Relaxed structures from a DFT study of randomly placed P atoms on Mo sites in Mo (Im-3m); 12.0 per 100 lattice sites

They can include metastable forms, forms that only their symmetry keeps from distorting, and reference structures, such as a clean host or a free molecule. Many lattices were held, and may come from another functional. Learned potentials proposed many of the starting structures, and made any amorphous part.

A periodic cell (176 Mo and 24 P atoms), relaxed in PBEsol with the lattice free:
200
Lattice="-3.0549 -6.2108 -12.3856 3.1353 -12.3672 6.1457 -13.8571 -1.4717 4.6316" pbc="T T T"
Mo -4.567 -7.709 -10.878
Mo -6.132 -9.301 -9.301
Mo -3.054 -9.314 -9.301
Mo -6.141 -6.167 -9.304
Mo -3.052 -6.194 -9.281
P -1.387 -14.154 -7.982
Mo -7.671 -10.846 -7.776
Mo -13.867 -7.681 -7.771
Mo -4.583 -7.729 -7.779
Mo -4.603 -4.612 -7.757
Mo -4.537 -10.833 -7.74
Mo -1.438 -10.841 -7.703
Mo -10.758 -7.733 -7.737
Mo -7.669 -7.736 -7.743
Mo -6.094 -15.471 -6.258
Mo -3.009 -15.387 -6.311
P -9.256 -9.308 -6.284
Mo -6.127 -12.382 -6.238
Mo -9.259 -12.349 -6.24
Mo -3.003 -12.35 -6.21
Mo -12.274 -9.287 -6.204
Mo -6.124 -9.274 -6.204
Mo -15.337 -9.239 -6.226
Mo -2.997 -9.223 -6.248
Mo -12.346 -6.2 -6.225
Mo -9.248 -6.176 -6.191
Mo -6.149 -6.169 -6.203
Mo -3.051 -6.166 -6.223
P -12.305 -12.4 -6.093
Mo -7.673 -16.978 -4.732
Mo -4.513 -16.992 -4.723
Mo -1.437 -16.969 -4.703
Mo -7.698 -13.969 -4.716
Mo -13.806 -13.925 -4.721
Mo -10.753 -13.92 -4.7
Mo -4.547 -13.882 -4.73
Mo -1.436 -13.827 -4.681
Mo -13.816 -10.829 -4.67
Mo -10.751 -10.806 -4.672
Mo -7.67 -10.803 -4.692
Mo -4.534 -10.795 -4.677
Mo -13.875 -7.722 -4.679
Mo -10.773 -7.742 -4.652
Mo -7.68 -7.732 -4.654
Mo -4.551 -7.698 -4.67
Mo -4.599 -4.61 -4.661
Mo -1.417 -10.763 -4.636
Mo -1.479 -7.63 -4.65
Mo -7.699 -4.606 -4.639
Mo -1.553 -4.576 -4.625
P -15.381 -9.36 -3.299
Mo -6.109 -18.56 -3.183
Mo -9.189 -18.529 -3.162
Mo -6.108 -15.448 -3.157
Mo -3.015 -15.43 -3.163
Mo 0.071 -15.446 -3.161
Mo -9.189 -12.373 -3.158
Mo -6.102 -12.349 -3.157
P -3.07 -6.136 -3.214
P -9.224 -15.524 -3.094
Mo -12.307 -15.374 -3.136
Mo -12.276 -12.355 -3.085
Mo -2.988 -12.304 -3.112
P 0.046 -12.328 -3.106
Mo -9.215 -9.263 -3.118
Mo -12.336 -9.208 -3.089
Mo -6.099 -9.248 -3.106
Mo -2.984 -9.213 -3.122
Mo -15.363 -6.153 -3.077
Mo -12.328 -6.174 -3.076
Mo -9.217 -6.183 -3.084
Mo -6.129 -6.146 -3.089
Mo -6.165 -3.062 -3.085
Mo -3.072 -3.051 -3.069
Mo -13.715 -19.96 -1.607
Mo -10.804 -17.021 -1.639
Mo -7.667 -17.001 -1.621
Mo -4.557 -16.999 -1.608
Mo -13.814 -16.921 -1.646
Mo -10.708 -13.933 -1.638
Mo -7.661 -13.919 -1.621
Mo -4.548 -13.891 -1.614
Mo -1.441 -13.854 -1.602
Mo -10.719 -10.842 -1.57
Mo -7.633 -10.817 -1.579
Mo -4.549 -10.785 -1.581
Mo -1.409 -10.78 -1.589
Mo -4.532 -7.661 -1.557
Mo -1.546 -7.64 -1.569
Mo -13.859 -4.578 -1.56
Mo -10.759 -4.614 -1.563
Mo -7.692 -4.614 -1.551
P -13.792 -13.678 -1.528
Mo -13.799 -10.678 -1.534
Mo -10.769 -7.741 -1.518
Mo -7.67 -7.716 -1.538
Mo -1.569 -4.654 -1.533
Mo -4.566 -4.624 -1.547
P -1.443 -1.516 -1.488
P -13.844 -7.511 -1.44
P -12.284 -18.439 -0.065
Mo -9.213 -15.469 -0.065
Mo -6.099 -15.457 -0.054
Mo -3.015 -15.433 -0.054
Mo 0.051 -15.422 -0.063
Mo -12.327 -15.324 -0.103
Mo 0.072 -9.208 -0.09
Mo -12.3 -12.38 -0.041
Mo -9.196 -12.37 -0.021
Mo -6.1 -12.351 -0.043
Mo -3.005 -12.332 -0.04
P -12.019 -9.433 -0.003
Mo -9.185 -9.275 -0.004
Mo -6.103 -9.244 -0.001
Mo -3.005 -9.244 -0.026
Mo -9.216 -6.155 0.043
Mo -6.126 -6.166 -0.008
Mo -0.03 -6.169 -0.011
Mo -12.33 -6.112 0
Mo -9.214 -3.071 -0.006
Mo -6.15 -3.072 0.012
Mo -3.066 -3.05 -0.023
Mo -0.01 -3.1 0.009
P -0.012 -12.299 0.08
P -3.136 -6.12 0.109
Mo -10.774 -17.005 1.459
Mo -7.66 -17.005 1.507
Mo -10.748 -13.912 1.484
Mo -7.64 -13.923 1.517
Mo -4.561 -13.885 1.508
Mo -1.465 -13.865 1.511
Mo 1.59 -13.892 1.481
Mo -7.64 -10.811 1.534
Mo -4.535 -10.796 1.522
Mo -1.468 -10.808 1.518
Mo -10.848 -7.763 1.537
Mo -1.488 -7.718 1.51
Mo -13.858 -7.644 1.549
Mo -1.526 -4.638 1.546
Mo -7.709 -1.512 1.532
Mo -4.611 -1.522 1.529
Mo -10.723 -10.833 1.573
Mo -13.666 -10.55 1.562
Mo -7.675 -7.702 1.583
Mo -4.583 -7.678 1.569
Mo -7.677 -4.662 1.59
Mo -10.772 -4.607 1.553
Mo -4.6 -4.618 1.551
Mo -13.879 -4.546 1.565
Mo -9.165 -15.453 3.025
Mo -12.261 -15.416 3.04
Mo -12.305 -12.402 3.045
P -3.038 -12.303 3.035
Mo 0.041 -9.286 3.034
P -9.326 -6.231 2.981
P -6.068 -6.161 3.041
P -6.093 -15.432 3.056
Mo -9.135 -12.369 3.086
Mo 0.11 -12.392 3.077
Mo -6.074 -12.327 3.058
Mo -9.232 -9.311 3.109
Mo -6.15 -9.265 3.101
Mo -3.039 -9.226 3.088
P -12.395 -8.964 3.143
Mo 0.06 -6.296 3.145
Mo -2.987 -6.199 3.124
Mo -12.318 -6.097 3.095
Mo -9.256 -3.062 3.085
Mo -6.17 -3.081 3.111
Mo -12.333 -3.033 3.109
Mo -1.482 -10.814 4.549
Mo -10.716 -13.902 4.57
Mo -7.612 -13.892 4.597
Mo -4.551 -13.885 4.59
Mo -1.506 -13.862 4.574
P -10.657 -10.982 4.593
Mo -4.598 -10.788 4.634
Mo 1.606 -10.796 4.607
Mo -4.664 -7.684 4.608
P -1.536 -7.727 4.635
Mo -10.755 -7.622 4.61
Mo -7.776 -7.604 4.562
Mo -10.734 -4.636 4.635
Mo -7.73 -4.641 4.609
Mo -7.583 -10.801 4.669
Mo -9.173 -15.413 6.141
Mo 0.046 -12.358 6.117
Mo -12.235 -12.315 6.1
Mo -9.163 -12.329 6.129
Mo -3.046 -12.333 6.129
Mo -12.22 -9.254 6.104
Mo -9.199 -9.321 6.103
P -6.192 -9.102 6.053
P -6.096 -12.408 6.175
Mo -12.309 -6.128 6.191
Mo -7.579 -10.707 7.641
Mo -7.631 -13.873 7.667
Mo -10.722 -13.841 7.702
Mo -10.686 -10.809 7.659
P -9.078 -12.313 9.076

A periodic cell (176 Mo and 24 P atoms), relaxed in PBEsol with the lattice free:
200
Lattice="0.0022 -6.1774 -12.375 -12.3564 -6.1415 3.078 -6.2339 12.374 -6.1962" pbc="T T T"
P -7.767 4.667 -17.007
Mo -15.496 0.096 -15.505
Mo -12.396 3.117 -15.503
Mo -9.31 3.116 -15.484
Mo -6.216 3.113 -15.451
Mo -6.253 6.187 -15.5
Mo -12.405 0.032 -15.438
Mo -9.353 -0.002 -15.433
Mo -6.237 0.002 -15.441
Mo -3.153 0.002 -15.43
Mo -7.779 -1.575 -13.908
Mo -4.688 -1.562 -13.915
Mo -17.057 -1.478 -13.918
Mo -13.99 -1.482 -13.894
Mo -10.871 -1.533 -13.875
Mo -7.775 1.539 -13.908
Mo -17.059 1.625 -13.944
Mo -13.955 1.611 -13.947
Mo -10.843 1.578 -13.928
Mo -4.674 1.568 -13.897
Mo -10.844 4.63 -13.938
Mo -7.744 4.612 -13.897
Mo -4.68 4.667 -13.893
Mo -6.239 -3.131 -12.454
Mo -0.025 -6.149 -12.365
Mo -3.129 -3.123 -12.369
Mo -12.416 0.05 -12.354
Mo -9.298 0.003 -12.361
Mo -15.515 0.068 -12.382
Mo -12.405 3.137 -12.401
P -9.278 3.06 -12.375
Mo -6.215 3.089 -12.35
Mo -15.501 3.165 -12.409
Mo -9.245 6.114 -12.35
P -6.138 6.194 -12.393
Mo -12.42 -6.116 -12.328
Mo -9.322 -3.115 -12.337
P -15.572 -3.016 -12.315
Mo -12.454 -3.047 -12.333
Mo -6.223 -0.016 -12.35
Mo -3.12 -0.016 -12.333
Mo -4.705 -4.694 -10.96
Mo -4.669 -7.713 -10.875
Mo -7.775 -4.662 -10.899
Mo -10.819 4.647 -10.873
Mo -13.931 4.744 -10.862
Mo -7.723 7.718 -10.857
Mo -13.952 -7.68 -10.789
Mo -10.816 -7.73 -10.774
Mo -7.746 -7.749 -10.844
Mo -13.977 -4.563 -10.803
Mo -10.876 -4.592 -10.803
Mo -1.6 -4.618 -10.822
Mo -4.732 -1.595 -10.845
Mo -1.626 -1.6 -10.762
Mo -13.976 -1.503 -10.811
Mo -10.857 -1.54 -10.795
Mo -7.749 1.529 -10.829
Mo -4.635 1.528 -10.807
Mo -17.064 1.616 -10.839
Mo -13.959 1.61 -10.848
Mo -10.847 1.569 -10.828
Mo -7.707 4.611 -10.827
Mo -4.645 4.645 -10.825
Mo -7.723 -1.645 -10.703
P -6.158 -3.266 -9.464
P -9.376 -3.056 -9.355
Mo -12.382 -9.217 -9.282
Mo -9.303 -6.18 -9.322
Mo -6.175 -6.159 -9.277
Mo -3.079 -6.219 -9.331
Mo -12.405 -6.121 -9.251
Mo -12.416 0.038 -9.262
Mo -9.286 0.024 -9.257
Mo -6.171 0.041 -9.257
Mo -15.482 0.067 -9.275
Mo -9.306 3.104 -9.296
Mo -6.213 3.108 -9.255
Mo -15.476 3.189 -9.309
Mo -12.383 3.162 -9.313
Mo -12.422 6.136 -9.257
Mo -9.334 6.18 -9.316
Mo -6.203 6.2 -9.291
Mo -6.228 9.31 -9.304
P -9.236 -9.205 -9.21
Mo -15.469 -3.049 -9.216
Mo -12.498 -3.037 -9.201
Mo -3.1 -0.062 -9.243
Mo -3.358 -3.131 -9.143
P -10.859 4.545 -7.956
Mo -7.864 -4.533 -7.884
Mo -10.8 -4.537 -7.754
Mo -17.018 1.628 -7.764
Mo -13.921 1.686 -7.752
Mo -17.023 4.746 -7.765
P -14.018 4.719 -7.751
Mo -10.833 7.71 -7.758
Mo -10.842 -7.677 -7.742
Mo -7.717 -7.661 -7.748
P -4.317 -4.975 -7.685
P -13.956 -4.724 -7.664
Mo -1.496 -4.69 -7.719
Mo -10.81 -1.496 -7.733
P -1.459 -1.511 -7.74
P -13.925 -1.407 -7.688
Mo -7.711 -1.393 -7.654
P -4.599 -1.277 -7.743
Mo -4.684 1.538 -7.685
Mo -10.84 1.582 -7.696
Mo -7.809 1.667 -7.713
Mo -7.798 4.734 -7.711
Mo -4.673 4.651 -7.739
Mo -7.754 7.781 -7.74
Mo -5.736 -3.24 -6.877
Mo -12.459 6.18 -6.252
Mo -15.456 6.261 -6.255
Mo -12.418 -9.216 -6.175
Mo -12.359 -6.128 -6.196
Mo -9.237 -6.084 -6.217
Mo -6.112 -6.11 -6.243
Mo -15.459 -3.062 -6.212
Mo -2.944 -3.147 -6.232
Mo -12.375 -3.027 -6.225
Mo -9.244 -2.986 -6.162
Mo -3.003 -0.041 -6.228
Mo -15.46 0.057 -6.202
Mo -12.367 0.067 -6.193
Mo -3.12 3.076 -6.185
Mo -15.497 3.189 -6.188
Mo -12.355 3.229 -6.229
Mo -9.412 3.22 -6.18
Mo -6.233 3.166 -6.171
Mo -6.21 6.219 -6.186
P -9.096 6.396 -6.179
Mo -9.329 9.313 -6.179
Mo -6.232 9.343 -6.177
Mo -9.219 0.045 -6.092
P -6.435 0.413 -6.127
P -7.142 -1.98 -5.228
Mo -4.603 -1.631 -4.906
Mo -10.778 -7.653 -4.671
Mo -13.884 -4.567 -4.682
Mo -10.778 -4.581 -4.664
Mo -13.926 -1.501 -4.686
Mo -10.819 -1.493 -4.678
Mo -4.725 1.523 -4.658
Mo -17.027 1.635 -4.657
Mo -13.946 1.623 -4.665
Mo -17.026 4.734 -4.66
Mo -13.929 4.704 -4.652
Mo -10.812 7.662 -4.727
Mo -13.938 7.772 -4.679
Mo -4.624 -4.605 -4.644
Mo -7.589 -4.455 -4.646
Mo -1.512 -1.537 -4.639
Mo -10.843 1.583 -4.624
Mo -7.803 1.696 -4.571
Mo -4.681 4.624 -4.629
Mo -7.785 4.721 -4.63
Mo -7.759 7.783 -4.638
Mo -4.678 7.766 -4.619
P -11.025 4.632 -4.493
P -9.285 -3.069 -3.258
Mo -6.369 -0.445 -3.348
Mo -12.313 -9.168 -3.122
Mo -12.337 -6.102 -3.12
Mo -9.213 -6.086 -3.112
Mo -3.091 -3.075 -3.135
Mo -12.347 -2.983 -3.068
Mo -3.168 -0.005 -3.139
Mo -15.511 0.057 -3.094
Mo -12.458 0.085 -3.092
Mo -12.415 3.129 -3.078
Mo -9.38 3.134 -3.068
P -6.229 3.057 -3.085
Mo -3.152 3.081 -3.093
Mo -15.494 3.164 -3.101
P -5.974 -3.204 -3.034
Mo -9.345 -0.106 -3.038
Mo -7.718 -4.406 -1.657
Mo -13.904 -4.577 -1.578
Mo -10.708 -4.507 -1.56
Mo -7.72 -1.58 -1.551
Mo -4.655 -1.553 -1.587
Mo -13.958 -1.497 -1.57
Mo -1.541 -1.526 -1.592
Mo -7.74 1.476 -1.644
Mo -4.708 1.485 -1.608
Mo -1.58 1.547 -1.563
P -11.102 -1.295 -1.529
Mo -13.983 1.608 -1.514
Mo -10.843 1.551 -1.535
Mo -12.335 -6.081 -0.017
Mo -6.147 -3.071 -0.003
Mo -12.412 -2.983 -0.021
Mo -9.367 -0.054 -0.024
P -6.31 0.015 -0.043
Mo -3.094 -0.045 -0.031
P -9.134 -3.217 0.069
Mo -10.776 -4.532 1.531

A periodic cell (176 Mo and 24 P atoms), relaxed in PBEsol with the lattice free:
200
Lattice="0.0429 12.4085 6.2833 0.0276 6.1025 -12.363 -15.4807 -0.0569 0.006" pbc="T T T"
Mo -15.428 6.024 -12.303
Mo -3.107 6.088 -12.348
Mo -10.914 7.513 -10.888
P -7.833 7.525 -10.792
Mo -1.648 7.686 -10.787
Mo -4.861 7.803 -10.822
P -13.953 7.768 -10.629
Mo -12.426 6.129 -9.256
Mo -9.325 6.116 -9.284
Mo -6.252 6.117 -9.27
Mo 0.015 6.196 -9.28
Mo -9.353 9.061 -9.261
Mo -0.001 9.27 -9.252
Mo -3.122 6.172 -9.235
Mo -12.316 9.168 -9.196
Mo -3.156 9.289 -9.233
P -5.907 9.515 -9.05
Mo -5.998 12.232 -9.102
Mo -7.751 10.699 -7.776
Mo -10.737 13.745 -7.765
Mo -13.9 13.799 -7.792
Mo -13.928 4.58 -7.723
Mo -10.842 4.599 -7.749
Mo -7.731 4.564 -7.705
Mo -4.632 4.623 -7.706
Mo -1.517 4.638 -7.686
P -10.82 7.647 -7.735
Mo -13.919 7.67 -7.71
Mo -7.718 7.677 -7.705
Mo -4.678 7.709 -7.718
Mo -1.558 7.745 -7.722
Mo -13.891 10.752 -7.701
Mo -1.502 10.826 -7.688
Mo -10.746 10.864 -7.734
P -1.512 13.748 -7.634
Mo -4.447 13.983 -7.56
P -4.379 11.047 -7.458
P -7.619 13.888 -7.529
P -12.404 12.225 -6.343
Mo -12.383 3.013 -6.18
Mo -9.319 3.028 -6.197
P 0.013 3.101 -6.181
Mo -12.372 6.137 -6.176
Mo -9.252 6.145 -6.177
Mo -6.168 6.137 -6.156
Mo -0.009 6.229 -6.152
Mo -15.441 9.222 -6.158
Mo -12.333 9.216 -6.174
Mo -9.276 9.238 -6.198
Mo -6.144 9.246 -6.158
Mo -6.14 3.029 -6.143
Mo -3.038 6.196 -6.123
Mo -3.079 9.321 -6.146
Mo -9.115 12.346 -6.103
Mo -6.078 12.332 -6.124
Mo 0.038 12.375 -6.125
Mo -9.244 15.395 -6.086
Mo -6.119 15.432 -6.105
Mo -9.21 18.456 -6.071
Mo -6.176 18.48 -6.075
Mo -2.964 12.387 -6.049
Mo -15.332 15.285 -5.989
Mo -12.339 14.786 -5.849
P -2.998 15.539 -5.8
Mo -13.932 4.56 -4.652
P -1.474 7.921 -4.739
Mo -10.823 10.808 -4.685
Mo -1.501 4.533 -4.642
Mo -10.83 4.569 -4.634
Mo -7.738 4.578 -4.639
Mo -4.613 4.603 -4.623
Mo -4.576 7.642 -4.563
Mo -13.902 7.685 -4.611
Mo -10.802 7.689 -4.627
Mo -7.696 7.699 -4.629
Mo -13.87 10.795 -4.636
Mo -7.685 10.781 -4.602
Mo -7.637 13.89 -4.567
Mo -13.817 16.878 -4.564
Mo -10.865 16.926 -4.596
Mo -4.616 10.786 -4.542
Mo -1.496 10.804 -4.535
P -10.455 13.9 -4.537
Mo -4.558 13.923 -4.5
Mo -1.487 13.915 -4.492
Mo -7.71 16.953 -4.52
Mo -4.596 17.011 -4.487
Mo -1.463 17.027 -4.49
P -14.055 13.886 -4.292
P -2.943 5.902 -3.17
Mo -15.461 2.95 -3.063
Mo -12.385 3.009 -3.085
Mo -9.289 3.015 -3.074
Mo -6.152 3.035 -3.141
Mo -3.073 3.009 -3.096
Mo -12.389 6.112 -3.071
Mo -9.272 6.12 -3.06
Mo -6.193 6.142 -3.056
Mo -0.028 6.179 -3.106
Mo -12.344 9.238 -3.064
Mo -9.256 9.24 -3.078
Mo 0.029 9.276 -3.057
Mo -12.337 12.407 -3.062
Mo -6.169 9.232 -3.026
Mo -3.08 9.2 -3.039
Mo -9.264 12.348 -3.048
Mo -6.133 12.333 -2.986
Mo -3.044 12.33 -2.954
Mo 0.04 12.361 -2.978
Mo -12.284 15.391 -2.956
Mo -9.25 15.414 -2.987
Mo -6.148 15.444 -2.974
Mo -3.028 15.477 -2.951
Mo -15.42 15.443 -2.939
Mo -10.851 1.412 -1.556
Mo -7.708 1.448 -1.627
Mo -4.573 4.624 -1.585
P -4.753 7.674 -1.569
Mo -1.576 7.656 -1.559
Mo -13.922 1.406 -1.518
Mo -4.691 1.5 -1.544
Mo -1.559 1.464 -1.505
Mo -10.822 4.541 -1.531
Mo -7.703 4.526 -1.526
Mo -13.935 4.566 -1.538
Mo -1.534 4.566 -1.526
Mo -13.914 7.666 -1.536
Mo -10.794 7.672 -1.526
Mo -7.693 7.661 -1.479
Mo -13.884 10.778 -1.516
Mo -10.8 10.789 -1.522
Mo -7.69 10.766 -1.47
Mo -7.722 13.87 -1.477
Mo -4.585 10.784 -1.4
Mo -1.557 10.754 -1.407
Mo -13.879 13.888 -1.437
P -10.797 13.867 -1.423
Mo -4.618 13.888 -1.432
Mo -1.477 13.904 -1.413
P -6.041 3.2 -0.217
Mo -9.308 2.923 0.024
Mo -12.428 3.007 0.025
Mo -3.128 3.081 0.008
Mo -0.029 3.056 0.038
Mo -12.368 6.114 0.022
Mo -3.11 6.235 -0.015
Mo -0.009 6.186 0.003
Mo -15.439 9.218 0.02
Mo -12.339 9.209 0.048
Mo -9.239 6.048 0.058
Mo -6.152 6.161 0.052
Mo -9.228 9.191 0.063
Mo -6.115 9.192 0.086
Mo -12.336 12.333 0.053
Mo -9.269 12.311 0.056
Mo -6.138 12.354 0.135
Mo 0.044 12.356 0.103
Mo -3.032 15.437 0.103
Mo -3.046 12.369 0.154
P -3.128 9.515 0.352
Mo -7.536 4.309 1.535
Mo -4.603 4.691 1.5
Mo -13.91 7.685 1.544
Mo -1.545 7.802 1.514
Mo -10.822 4.521 1.553
Mo -13.938 4.578 1.558
Mo -1.554 4.691 1.565
Mo -10.746 7.615 1.59
Mo -10.793 10.739 1.604
Mo -7.729 10.711 1.612
Mo -13.87 10.762 1.626
Mo -13.897 13.867 1.626
Mo -10.802 13.859 1.624
Mo -7.755 13.888 1.612
P -4.424 13.984 1.59
Mo -7.676 7.548 1.661
Mo -4.559 7.789 1.664
Mo -1.476 10.801 1.707
Mo -1.483 13.893 1.67
Mo -4.692 10.882 1.833
P -9.155 5.813 2.851
P -6.452 12.344 3.001
Mo -12.385 6.143 3.088
Mo -0.028 6.265 3.105
P -15.293 9.327 3.087
Mo -3.073 6.219 3.151
Mo -12.311 9.206 3.171
Mo -9.209 9.178 3.19
Mo -6.13 9.175 3.231
Mo -12.344 12.302 3.179
Mo -9.269 12.295 3.169
Mo 0.041 12.332 3.238
Mo -2.995 9.234 3.282
Mo -3.063 12.35 3.265
Mo -13.858 10.687 4.75
Mo -7.68 10.824 4.692
P -4.779 10.965 4.691
Mo -10.814 10.721 4.753
Mo -1.462 10.734 4.824
P -12.319 12.145 6.104
